Relaxed structures from a DFT study of the gas-phase insertion AlH(CH3)2 + SiCl2 → AlH(SiCl2CH3)(CH3)

They can include metastable forms and fragments. Learned potentials proposed many of the starting structures.

A free molecule (1 Al, 2 C, 2 Cl, 7 H and 1 Si atoms, singlet), relaxed in ωB97X-D3(BJ):
13
pbc="F F F"
Al 0.616 0.34 -1.188
C 2.19 1.449 -0.922
H 2.307 1.776 0.123
H 3.101 0.891 -1.204
H 2.162 2.347 -1.564
C -2.244 -1.238 0.721
H -2.985 -0.509 0.357
H -2.55 -1.579 1.722
H -2.238 -2.103 0.04
Si -0.557 -0.465 0.792
Cl -0.658 1.083 2.169
Cl 0.726 -1.895 1.59
H 0.132 -0.097 -2.638

The reactants' complex (1 Al, 2 C, 2 Cl, 7 H and 1 Si atoms, singlet), relaxed in ωB97X-D3(BJ):
13
pbc="F F F"
Al 0.065 0.21 0.01
C -1.806 -0.185 -0.295
H -2.001 -0.413 -1.357
H -2.438 0.679 -0.026
H -2.143 -1.045 0.305
C 1.225 1.477 -0.896
H 1.209 1.332 -1.989
H 0.903 2.514 -0.701
H 2.271 1.389 -0.559
H 0.99 -1.316 0.008
Cl 0.561 0.196 2.229
Si 1.453 -1.85 1.503
Cl -0.29 -2.986 1.768
